Relaxed structures: Si0.34375Ge0.65625/Si on Si0.875Ge0.125(001)

Each layer is strained to the substrate's lattice, and an alloy is one quasirandom cell.

Bulk Si0.34375Ge0.65625, strained in its (001) plane (21 Ge and 11 Si atoms), relaxed in r2SCAN+rVV10:
32
Lattice="7.7202 0 0 0 7.7202 0 0 0 11.2964" pbc="T T T"
Ge 3.89 3.874 0.727
Ge 7.69 3.878 0.722
Ge 0.004 7.705 0.701
Ge 3.855 7.709 0.705
Si 5.794 3.886 2.149
Ge 1.923 7.693 2.147
Ge 5.797 7.695 2.145
Ge 1.927 3.886 2.151
Si 5.795 5.766 3.532
Ge 1.9 1.923 3.577
Ge 5.821 1.958 3.553
Si 1.926 5.796 3.554
Ge 3.865 5.812 4.924
Ge 7.717 5.786 4.946
Ge 3.866 1.908 4.982
Si 7.715 1.933 5.002
Si 7.693 0.007 6.347
Si 0.022 3.852 6.353
Ge 3.835 3.876 6.376
Si 3.888 7.703 6.368
Ge 1.926 7.693 7.732
Si 5.795 7.691 7.733
Si 1.9 3.887 7.754
Ge 5.82 3.886 7.757
Ge 5.793 1.898 9.14
Ge 1.926 1.957 9.145
Si 1.921 5.767 9.141
Si 5.798 5.816 9.138
Ge 3.862 5.786 10.529
Ge 7.717 5.791 10.535
Ge 3.863 1.935 10.586
Ge 7.716 1.931 10.592

A superlattice of the two layers (33 Ge and 63 Si atoms), relaxed in r2SCAN:
96
Lattice="7.7202 0 0 0 7.7202 0 0 0 33.1805" pbc="T T T"
Ge 3.863 0.001 0.699
Ge 3.887 3.862 0.724
Ge 7.695 3.868 0.714
Ge 7.718 7.715 0.678
Si 5.796 3.879 2.146
Ge 1.92 7.701 2.138
Ge 5.801 7.702 2.146
Ge 1.926 3.879 2.155
Si 1.925 5.799 3.545
Si 5.797 5.765 3.523
Ge 1.898 1.921 3.582
Ge 5.823 1.959 3.557
Ge 3.866 5.813 4.915
Ge 7.717 5.787 4.94
Ge 3.866 1.906 4.982
Si 7.716 1.933 5.005
Si 7.693 0.006 6.344
Si 0.024 3.853 6.349
Ge 3.834 3.878 6.371
Si 3.889 7.701 6.364
Si 1.899 3.889 7.749
Ge 1.926 7.692 7.726
Si 5.795 7.691 7.727
Ge 5.822 3.887 7.751
Ge 5.793 1.897 9.133
Ge 1.925 1.957 9.138
Si 1.921 5.767 9.134
Si 5.798 5.818 9.13
Ge 3.862 5.787 10.519
Ge 7.716 5.792 10.528
Ge 3.863 1.935 10.58
Ge 7.716 1.93 10.588
Ge 3.892 3.877 12.016
Ge 7.688 3.88 12.013
Ge 0.005 7.703 11.998
Ge 3.854 7.707 11.996
Ge 1.927 3.889 13.436
Si 5.793 3.889 13.443
Ge 1.927 7.691 13.448
Ge 5.793 7.692 13.438
Ge 5.817 1.957 14.84
Si 5.79 5.767 14.829
Ge 1.903 1.933 14.865
Si 1.93 5.786 14.852
Ge 3.865 5.785 16.239
Ge 7.715 5.784 16.238
Ge 3.866 1.934 16.28
Si 7.714 1.935 16.279
Si 7.713 0.015 17.63
Si 7.719 3.844 17.64
Si 3.861 3.868 17.66
Si 3.866 7.71 17.652
Si 1.927 3.861 18.993
Si 5.793 3.862 18.995
Si 1.925 7.718 18.984
Si 5.795 7.717 18.995
Si 1.929 1.928 20.338
Si 5.791 1.93 20.341
Si 1.926 5.791 20.341
Si 5.794 5.789 20.345
Si 0.001 1.929 21.691
Si 3.859 1.929 21.689
Si 0.001 5.791 21.695
Si 3.859 5.79 21.689
Si 0 0 23.043
Si 3.86 -0.001 23.04
Si 0.001 3.859 23.041
Si 3.859 3.86 23.039
Si 1.93 0 24.391
Si 5.79 0 24.391
Si 1.93 3.86 24.391
Si 5.79 3.86 24.391
Si 1.93 1.93 25.741
Si 5.79 1.929 25.742
Si 1.93 5.79 25.741
Si 5.79 5.79 25.742
Si 0.001 1.929 27.092
Si 3.859 1.929 27.091
Si 0.001 5.791 27.093
Si 3.859 5.791 27.092
Si 0.002 0 28.446
Si 3.858 0.001 28.444
Si 0 3.86 28.442
Si 3.86 3.859 28.439
Si 1.931 0.002 29.802
Si 5.789 0.002 29.792
Si 1.932 3.859 29.79
Si 5.789 3.859 29.789
Si 5.789 1.932 31.143
Si 1.934 5.783 31.145
Si 5.787 5.789 31.136
Si 1.932 1.938 31.152
Si 3.865 1.937 32.496
Si 7.716 1.938 32.49
Si 3.865 5.785 32.491
Si 7.716 5.783 32.476
